Relaxed point defects in In2ZnGeN4 (I-4)

Each is one defect in a periodic cell, named by the atoms that it adds and removes. Nearby atoms may have rearranged, and its site needn't be the most stable one. Unless it was free, the lattice is the bulk crystal's, which may come from another functional.

Ge in place of one In atom (Ge9In15N32Zn8, charge +1), relaxed in r2SCAN:
64
Lattice="-9.5088 0 0 0 -9.5088 0 -4.7544 -4.7544 9.4259" pbc="T T T"
In -9.518 -9.499 0.026
Ge -2.344 -7.171 0.025
Ge -7.164 -7.09 0.027
In -9.501 -4.761 0.03
Ge -7.135 -2.372 0.008
Ge -2.374 -2.382 0.006
N -3.405 -8.251 1.123
N -6.107 -6.007 1.125
N -8.157 -3.488 1.131
N -3.388 -3.513 1.129
N -1.353 -1.262 1.127
N -6.123 -1.237 1.128
N -8.288 -8.116 1.251
N -1.222 -6.148 1.252
Zn -2.365 -9.494 2.339
In -4.755 -7.13 2.348
Zn -7.145 -4.765 2.342
Zn -7.148 -9.495 2.365
Ge -9.507 -7.13 2.354
Zn -2.364 -4.767 2.364
In -9.511 -2.375 2.357
In -4.755 -2.376 2.353
N -10.495 -8.353 3.454
N -8.524 -5.907 3.456
N -8.391 -10.533 3.583
N -3.618 -10.516 3.578
N -5.867 -8.483 3.577
N -3.644 -5.777 3.577
N -10.63 -3.729 3.581
N -5.891 -3.743 3.581
In -2.375 -11.881 4.705
Ge -9.471 -9.475 4.681
Ge -4.749 -9.505 4.701
In -7.14 -7.137 4.674
In -2.368 -7.121 4.674
Ge -9.549 -4.789 4.681
Ge -4.758 -4.757 4.702
In -7.135 -2.381 4.707
N -10.525 -10.581 5.797
N -5.775 -10.624 5.821
N -8.472 -8.377 5.827
N -3.708 -8.379 5.806
N -10.547 -5.883 5.832
N -5.799 -5.881 5.809
N -8.497 -3.681 5.795
N -3.734 -3.636 5.821
Zn -9.509 -11.886 7.066
Zn -4.754 -11.885 7.059
In -11.885 -9.495 7.068
In -7.121 -9.508 7.064
Zn -9.51 -7.133 7.072
Zn -4.754 -7.133 7.067
In -11.898 -4.752 7.067
In -7.135 -4.766 7.065
N -10.816 -12.898 8.338
N -6.005 -12.922 8.3
N -8.203 -10.87 8.335
N -13.016 -10.847 8.303
N -10.773 -8.15 8.313
N -6.007 -8.177 8.326
N -13.013 -6.085 8.325
N -8.248 -6.111 8.311
In -9.505 -9.51 9.421
In -9.514 -4.751 9.421

In in place of one N atom (Ge8In17N31Zn8, charge +2), relaxed in r2SCAN:
64
Lattice="-9.5088 0 0 0 -9.5088 0 -4.7544 -4.7544 9.4259" pbc="T T T"
Ge -2.454 -2.466 0.02
Ge -7.171 -2.355 0.017
In -7.794 -8.999 0.955
N -3.385 -8.215 1.1
N -1.35 -6.01 1.075
N -6.026 -5.899 1.079
N -8.168 -3.462 1.125
N -3.474 -3.537 1.136
N -1.553 -1.385 1.233
N -6.174 -1.136 1.157
In -9.636 -7.217 2.326
In -4.741 -7.081 2.318
Zn -2.385 -4.762 2.347
Zn -7.135 -4.748 2.329
Zn -2.45 -9.491 2.408
In -9.524 -2.365 2.36
In -4.725 -2.389 2.39
Zn -6.79 -9.892 3.029
N -8.435 -5.83 3.484
N -3.666 -10.514 3.637
N -10.684 -8.507 3.638
N -3.64 -5.773 3.586
N -10.65 -3.725 3.559
N -5.877 -3.737 3.582
N -8.417 -10.619 3.706
N -5.781 -8.414 3.664
Ge -9.543 -4.781 4.632
In -11.872 -11.876 4.713
Ge -9.522 -9.484 4.745
In -7.153 -7.089 4.681
In -2.399 -7.104 4.719
Ge -4.743 -4.751 4.706
Ge -4.688 -9.466 4.81
In -7.086 -2.473 4.823
N -10.547 -10.595 5.833
N -5.765 -10.602 5.85
N -8.479 -8.354 5.818
N -10.542 -5.862 5.801
N -5.785 -5.859 5.823
N -8.516 -3.693 5.759
N -3.732 -3.622 5.816
N -3.718 -8.31 5.911
Zn -9.423 -11.833 6.948
In -7.101 -9.447 7.043
Zn -9.526 -7.096 7.029
In -7.226 -4.805 6.984
In -11.857 -4.7 7.023
Zn -4.72 -11.887 7.069
In -11.862 -9.452 7.058
Zn -4.776 -7.056 7.108
N -10.601 -12.871 8.134
N -6.138 -12.857 8.182
N -8.253 -10.784 8.242
N -12.949 -10.837 8.271
N -5.998 -8.131 8.333
N -10.804 -8.048 8.295
N -8.257 -6.136 8.311
N -13.012 -5.895 8.439
Ge -11.655 -11.767 9.278
In -9.511 -9.434 9.342
In -5.326 -4.877 9.348
In -9.449 -14.221 9.376
Ge -7.181 -11.819 9.372
In -14.23 -9.517 9.414

In in place of one N atom (Ge8In17N31Zn8, charge +4), relaxed in r2SCAN:
64
Lattice="-9.5088 0 0 0 -9.5088 0 -4.7544 -4.7544 9.4259" pbc="T T T"
In -0.013 -4.72 0.007
Ge -2.432 -2.451 0.026
Ge -7.148 -2.418 0.035
In -4.599 -0.014 0.022
In -7.594 -9.06 0.64
N -3.365 -8.217 1.131
N -1.319 -6.029 1.091
N -6.082 -5.93 1.134
N -8.171 -3.486 1.14
N -3.445 -3.498 1.171
N -1.465 -1.337 1.199
N -6.153 -1.17 1.152
In -9.524 -7.164 2.334
In -4.734 -7.111 2.346
Zn -2.399 -9.492 2.41
Zn -2.375 -4.769 2.359
Zn -7.155 -4.712 2.394
In -9.527 -2.39 2.377
In -4.725 -2.379 2.441
Zn -6.893 -9.824 2.954
N -8.406 -5.802 3.546
N -3.641 -10.495 3.632
N -10.598 -8.502 3.58
N -5.811 -8.426 3.645
N -3.655 -5.762 3.573
N -10.658 -3.734 3.575
N -5.892 -3.719 3.611
N -8.438 -10.626 3.693
In -2.372 -7.107 4.643
In -11.878 -11.873 4.712
In -7.148 -7.109 4.717
Ge -9.554 -4.774 4.66
Ge -4.756 -4.75 4.706
Ge -9.513 -9.503 4.752
Ge -4.711 -9.473 4.781
In -7.125 -2.451 4.826
N -5.779 -10.596 5.844
N -8.483 -8.378 5.836
N -3.727 -8.282 5.842
N -10.535 -5.893 5.81
N -5.789 -5.848 5.839
N -8.585 -3.656 5.825
N -3.739 -3.619 5.817
N -10.561 -10.606 5.863
Zn -4.748 -11.881 7.024
Zn -9.474 -11.837 7.016
In -11.864 -9.367 6.987
Zn -9.508 -7.119 7.043
In -11.899 -4.767 6.953
In -7.242 -4.783 6.962
In -7.129 -9.487 7.062
Zn -4.807 -7.11 7.055
N -6.118 -12.847 8.188
N -13.015 -10.756 8.214
N -8.292 -10.83 8.298
N -10.78 -8.093 8.317
N -6.019 -8.135 8.32
N -8.233 -6.135 8.303
N -10.849 -12.979 8.413
N -12.982 -5.942 8.449
Ge -11.657 -11.473 9.155
In -5.296 -4.946 9.189
Ge -7.157 -11.838 9.404
In -9.471 -9.419 9.403

In in place of one N atom (Ge8In17N31Zn8, charge -2), loosely relaxed in r2SCAN:
64
Lattice="-9.5088 0 0 0 -9.5088 0 -4.7544 -4.7544 9.4259" pbc="T T T"
N -3.399 -8.23 1.107
N -1.417 -5.963 1.091
N -5.988 -5.858 1.058
N -8.176 -3.471 1.101
N -3.41 -3.531 1.12
N -6.105 -1.267 1.125
N -1.487 -1.332 1.128
In -8.085 -8.516 1.338
In -4.766 -7.101 2.315
Zn -7.138 -4.738 2.313
In -4.713 -2.424 2.348
In -9.523 -2.329 2.324
Zn -2.385 -9.496 2.355
Zn -2.401 -4.734 2.371
In -9.722 -6.99 2.536
Zn -6.808 -9.912 2.801
N -3.632 -10.56 3.594
N -5.768 -8.481 3.65
N -3.652 -5.775 3.595
N -8.427 -5.634 3.619
N -10.655 -3.681 3.579
N -5.866 -3.738 3.588
N -8.408 -10.628 3.708
N -10.768 -8.487 3.715
In -7.189 -7.124 4.578
In -11.89 -11.877 4.747
Ge -9.537 -9.487 4.722
Ge -4.766 -4.765 4.719
Ge -9.548 -4.672 4.729
Ge -4.674 -9.524 4.759
In -2.447 -7.078 4.803
In -7.095 -2.463 4.803
N -10.532 -10.607 5.839
N -5.751 -10.633 5.833
N -8.486 -8.36 5.801
N -5.826 -5.899 5.786
N -10.556 -5.812 5.833
N -3.742 -3.649 5.842
N -3.729 -8.394 5.874
N -8.494 -3.633 5.854
Zn -9.419 -11.81 7.002
In -7.106 -9.476 7.008
Zn -4.829 -7.173 7.013
Zn -9.524 -7.094 7.017
In -7.192 -4.812 7.028
Zn -4.742 -11.897 7.093
In -11.849 -9.453 7.059
In -11.893 -4.713 7.125
N -10.614 -12.853 8.158
N -6.098 -12.912 8.211
N -12.962 -10.813 8.239
N -12.997 -6.224 8.158
N -8.202 -10.816 8.254
N -6.033 -8.165 8.305
N -10.741 -8.107 8.284
N -8.284 -6.13 8.302
In -4.957 -4.955 9.241
Ge -11.692 -11.77 9.291
In -9.442 -9.443 9.335
In -9.515 -14.237 9.414
Ge -7.138 -11.877 9.391
In -14.251 -9.534 9.415
Ge -7.19 -7.181 9.417
Ge -11.908 -7.13 9.392

In in place of one N atom (Ge8In17N31Zn8, charge +3, atomic moments summing to 0.7 μB), relaxed in r2SCAN:
64
Lattice="-9.5088 0 0 0 -9.5088 0 -4.7544 -4.7544 9.4259" pbc="T T T"
Ge -2.452 -2.463 0.02
Ge -7.158 -2.377 0.024
In -7.763 -9.043 0.877
N -3.374 -8.218 1.112
N -1.334 -6.014 1.077
N -6.055 -5.928 1.101
N -8.166 -3.471 1.128
N -3.468 -3.522 1.15
N -1.512 -1.365 1.213
N -6.172 -1.135 1.156
In -4.732 -7.095 2.33
Zn -2.421 -9.491 2.403
In -9.597 -7.16 2.352
Zn -2.382 -4.761 2.353
Zn -7.137 -4.733 2.351
In -9.524 -2.38 2.364
In -4.722 -2.381 2.413
Zn -6.81 -9.875 3.021
N -8.415 -5.805 3.52
N -3.65 -10.503 3.633
N -10.642 -8.503 3.607
N -3.644 -5.769 3.582
N -10.653 -3.727 3.565
N -5.882 -3.729 3.592
N -8.424 -10.619 3.693
N -5.786 -8.415 3.662
Ge -9.55 -4.771 4.649
In -11.874 -11.873 4.714
Ge -9.515 -9.491 4.746
In -7.147 -7.096 4.699
In -2.387 -7.105 4.692
Ge -4.746 -4.749 4.706
Ge -4.69 -9.469 4.801
In -7.104 -2.467 4.824
N -10.549 -10.597 5.842
N -5.772 -10.599 5.843
N -8.479 -8.363 5.824
N -10.539 -5.872 5.806
N -5.786 -5.85 5.833
N -8.55 -3.667 5.79
N -3.734 -3.619 5.816
N -3.713 -8.303 5.885
Zn -4.732 -11.881 7.047
Zn -9.459 -11.837 6.99
In -11.855 -9.42 7.036
Zn -9.517 -7.105 7.035
In -7.242 -4.794 6.97
In -11.874 -4.724 6.999
In -7.117 -9.468 7.051
Zn -4.787 -7.087 7.077
N -10.679 -12.904 8.217
N -6.126 -12.854 8.182
N -12.976 -10.802 8.243
N -8.267 -10.806 8.268
N -10.788 -8.066 8.309
N -6.01 -8.131 8.324
N -8.25 -6.13 8.311
N -12.996 -5.918 8.437
Ge -11.685 -11.673 9.234
In -5.321 -4.943 9.232
In -9.421 -14.236 9.403
Ge -7.168 -11.831 9.386
In -14.246 -9.495 9.413
In -9.502 -9.441 9.371

In in place of one N atom (Ge8In17N31Zn8, charge -1, atomic moments summing to 0.7 μB), loosely relaxed in r2SCAN:
64
Lattice="-9.5088 0 0 0 -9.5088 0 -4.7544 -4.7544 9.4259" pbc="T T T"
N -3.4 -8.228 1.105
N -1.389 -5.984 1.088
N -5.997 -5.863 1.052
N -8.176 -3.465 1.103
N -3.416 -3.526 1.123
N -1.483 -1.327 1.127
N -6.128 -1.233 1.131
In -8.062 -8.541 1.342
In -4.77 -7.099 2.308
Zn -7.135 -4.735 2.31
In -4.719 -2.417 2.349
In -9.527 -2.331 2.325
Zn -2.391 -9.5 2.352
Zn -2.397 -4.741 2.363
In -9.723 -7.007 2.552
Zn -6.802 -9.92 2.85
N -3.634 -10.559 3.593
N -3.654 -5.777 3.587
N -8.422 -5.648 3.605
N -10.654 -3.687 3.573
N -5.867 -3.736 3.584
N -8.411 -10.642 3.716
N -10.761 -8.498 3.707
N -5.755 -8.476 3.656
In -7.181 -7.127 4.58
In -11.887 -11.88 4.74
Ge -9.531 -9.493 4.727
Ge -4.762 -4.763 4.713
Ge -9.548 -4.68 4.72
Ge -4.667 -9.523 4.765
In -2.449 -7.083 4.792
In -7.093 -2.474 4.813
N -10.536 -10.608 5.841
N -5.753 -10.631 5.832
N -8.484 -8.36 5.8
N -5.822 -5.897 5.784
N -10.557 -5.819 5.824
N -3.741 -3.646 5.834
N -3.724 -8.389 5.878
N -8.5 -3.641 5.851
Zn -9.422 -11.816 7.006
In -7.106 -9.475 7.009
Zn -4.822 -7.165 7.02
Zn -9.524 -7.092 7.017
In -7.196 -4.821 7.023
Zn -4.739 -11.896 7.088
In -11.843 -9.445 7.062
In -11.895 -4.715 7.111
N -10.626 -12.859 8.161
N -6.106 -12.91 8.197
N -12.963 -10.807 8.236
N -13.005 -6.198 8.175
N -8.203 -10.812 8.257
N -6.034 -8.162 8.307
N -10.744 -8.093 8.293
N -8.284 -6.131 8.307
In -4.969 -4.928 9.249
Ge -11.703 -11.768 9.285
In -9.447 -9.442 9.337
In -9.508 -14.233 9.406
Ge -7.138 -11.88 9.386
In -14.247 -9.524 9.409
Ge -7.188 -7.18 9.42
Ge -11.917 -7.12 9.395

In in place of one Zn atom (Ge8In17N32Zn7, charge +1), loosely relaxed in r2SCAN:
64
Lattice="-9.5088 0 0 0 -9.5088 0 -4.7544 -4.7544 9.4259" pbc="T T T"
In -9.509 -9.508 0.006
In -4.762 -9.467 0.031
Ge -7.14 -7.132 0.005
Ge -2.367 -7.133 0.006
In -9.508 -4.754 0.006
In -4.746 -4.795 0.028
Ge -7.151 -2.372 0.02
Ge -2.358 -2.383 0.02
N -8.156 -8.252 1.125
N -3.391 -8.239 1.132
N -6.117 -6.023 1.13
N -1.351 -6.011 1.123
N -8.162 -3.494 1.127
N -3.408 -3.493 1.113
N -6.102 -1.26 1.111
N -1.349 -1.259 1.125
Zn -7.133 -9.511 2.353
Zn -2.376 -9.512 2.356
In -9.509 -7.133 2.352
In -4.755 -7.132 2.353
Zn -7.134 -4.755 2.356
Zn -2.375 -4.754 2.351
In -9.509 -2.376 2.352
In -4.755 -2.377 2.353
N -8.393 -10.539 3.581
N -3.637 -10.534 3.584
N -10.624 -8.48 3.595
N -5.862 -8.494 3.578
N -8.397 -5.785 3.596
N -3.65 -5.768 3.577
N -10.626 -3.724 3.579
N -5.874 -3.729 3.583
Ge -9.514 -9.53 4.689
Ge -4.753 -9.518 4.704
In -7.092 -7.123 4.674
In -2.419 -7.141 4.672
Ge -9.505 -4.734 4.688
Ge -4.754 -4.745 4.703
In -7.131 -2.377 4.699
In -2.378 -2.377 4.697
N -10.531 -10.623 5.833
N -5.772 -10.637 5.824
N -8.432 -8.429 5.794
N -3.738 -8.394 5.831
N -5.772 -5.867 5.831
N -10.591 -5.831 5.793
N -8.489 -3.64 5.831
N -3.737 -3.624 5.821
Zn -9.508 -11.887 7.066
Zn -4.754 -11.887 7.068
In -11.921 -9.545 7.055
In -7.097 -9.545 7.078
In -9.51 -7.131 7.065
Zn -4.755 -7.132 7.069
In -11.925 -4.717 7.078
In -7.097 -4.717 7.054
N -10.775 -12.903 8.303
N -6.005 -12.904 8.311
N -13.014 -10.868 8.311
N -8.243 -10.87 8.304
N -10.807 -8.209 8.34
N -6.021 -8.153 8.302
N -12.999 -6.11 8.301
N -8.211 -6.053 8.339

In in place of one Ge atom (Ge7In17N32Zn8, charge -1), relaxed in r2SCAN:
64
Lattice="-9.5088 0 0 0 -9.5088 0 -4.7544 -4.7544 9.4259" pbc="T T T"
In -9.51 -9.509 0.031
Ge -7.139 -7.135 0.01
Ge -2.374 -2.375 0.011
N -8.157 -8.24 1.142
N -3.43 -8.229 1.089
N -6.101 -6.01 1.11
N -1.371 -5.987 1.093
N -8.14 -3.52 1.093
N -3.412 -3.5 1.112
N -6.084 -1.279 1.089
N -1.356 -1.268 1.141
Zn -7.099 -9.524 2.327
Zn -2.415 -9.494 2.326
In -9.53 -7.096 2.339
In -4.746 -7.12 2.349
Zn -7.125 -4.753 2.35
In -9.49 -2.411 2.341
Zn -2.386 -4.757 2.352
In -4.768 -2.39 2.35
N -8.259 -10.653 3.466
N -10.766 -8.361 3.463
N -3.654 -10.542 3.578
N -5.86 -8.476 3.578
N -8.393 -5.767 3.587
N -3.652 -5.763 3.588
N -10.629 -3.741 3.587
N -5.862 -3.748 3.587
In -9.513 -9.508 4.713
Ge -4.756 -9.51 4.706
In -7.11 -7.112 4.711
In -2.398 -7.109 4.71
Ge -9.51 -4.754 4.72
Ge -4.756 -4.756 4.713
In -7.114 -2.399 4.708
In -2.402 -2.397 4.711
N -5.77 -10.629 5.838
N -3.743 -8.39 5.836
N -10.543 -5.858 5.847
N -5.764 -5.861 5.839
N -8.478 -3.648 5.846
N -3.749 -3.648 5.838
N -10.659 -10.765 5.96
N -8.366 -8.251 5.959
Zn -9.524 -11.921 7.097
Zn -4.755 -11.895 7.075
In -11.924 -9.531 7.081
In -7.099 -9.488 7.081
Zn -9.498 -7.096 7.099
Zn -4.757 -7.127 7.074
In -7.123 -4.766 7.075
In -11.899 -4.743 7.075
N -10.79 -12.935 8.335
N -6.014 -12.919 8.314
N -13.031 -10.879 8.332
N -8.24 -10.862 8.284
N -10.782 -8.157 8.282
N -5.994 -8.139 8.332
N -13.009 -6.1 8.313
N -8.233 -6.081 8.337
Ge -7.135 -11.88 9.416
In -9.511 -9.51 9.389
In -4.756 -9.508 9.423
Ge -11.883 -7.138 9.415
In -9.512 -4.753 9.424
